Relaxed structures from a DFT study of a free-standing 0.71 nm thick (111) film of Al3Sc (Pm-3m); 3 atomic layers, with 3.5 O atoms/nm² adsorbed in an ordered layer on the top face

They can include metastable forms, forms that only their symmetry keeps from distorting, and reference structures, such as a clean host or a free molecule. Many lattices were held, and may come from another functional.

A film (9 Al, 1 O and 3 Sc atoms), relaxed in PBEsol:
13
Lattice="5.7793 0 0 2.8897 5.005 0 0 0 19.7" pbc="T T F"
Al 1.408 0.812 7.356
Al 4.376 0.815 7.353
Al 2.891 3.384 7.361
Sc 5.782 3.338 7.587
Sc 2.886 1.667 9.816
Al 5.776 1.654 9.869
Al 4.323 4.176 9.874
Al 7.234 4.177 9.873
Sc 5.774 0.001 12.188
Al 4.411 2.55 12.291
Al 7.13 2.553 12.289
Al 5.772 4.907 12.29
O 2.878 1.669 12.927

A film (9 Al, 1 O and 3 Sc atoms), relaxed in PBEsol:
13
Lattice="5.7793 0 0 2.8897 5.005 0 0 0 19.7" pbc="T T F"
Al 1.53 0.723 7.433
Al 4.495 0.741 7.439
Al 3.028 3.318 7.432
Sc 5.908 3.262 7.634
Sc 2.994 1.608 9.857
Al 4.406 4.129 9.873
Al 5.874 1.593 9.95
Al 7.334 4.124 9.951
Al 1.56 2.433 12.201
Sc 2.996 4.941 12.319
Al 4.503 2.463 12.443
Al 5.893 4.877 12.444
O 4.338 0.829 13.275

A film (9 Al, 1 O and 3 Sc atoms), relaxed in r2SCAN:
13
Lattice="5.7793 0 0 2.8897 5.0051 0 0 0 19.7" pbc="T T F"
Al 1.345 0.799 7.395
Al 4.324 0.789 7.394
Al 2.825 3.384 7.394
Sc 5.719 3.325 7.581
Sc 2.85 1.668 9.823
Al 7.218 4.191 9.836
Al 5.749 1.659 9.916
Al 4.291 4.184 9.916
Al 4.296 2.504 12.151
Sc 8.623 5.002 12.295
Al 7.115 2.529 12.434
Al 5.728 4.932 12.434
O 1.522 0.902 13.242

A film (9 Al, 1 O and 3 Sc atoms), relaxed in PBEsol:
13
Lattice="5.7793 0 0 2.8897 5.0051 0 0 0 19.7" pbc="T T F"
Al 1.453 0.829 7.423
Al 4.381 0.804 7.404
Al 2.895 3.326 7.423
Sc 5.8 3.321 7.501
Al 5.798 1.651 9.826
Al 4.356 4.155 9.786
Al 7.245 4.157 9.826
Sc 2.913 1.651 9.987
Al 7.21 2.507 12.179
Sc 2.99 4.943 12.204
Al 4.44 2.41 12.4
Al 5.909 4.954 12.4
O 4.513 4.064 13.201

A film (9 Al, 1 O and 3 Sc atoms), relaxed in r2SCAN:
13
Lattice="5.7793 0 0 2.8897 5.0051 0 0 0 19.7" pbc="T T F"
Al 1.448 0.824 7.412
Al 4.39 0.798 7.407
Al 2.897 3.333 7.412
Sc 5.799 3.321 7.482
Al 5.799 1.658 9.83
Al 4.346 4.16 9.774
Al 7.239 4.154 9.83
Sc 2.915 1.65 9.975
Al 7.201 2.512 12.171
Sc 2.985 4.946 12.215
Al 4.44 2.401 12.431
Al 5.916 4.958 12.431
O 4.528 4.055 13.193
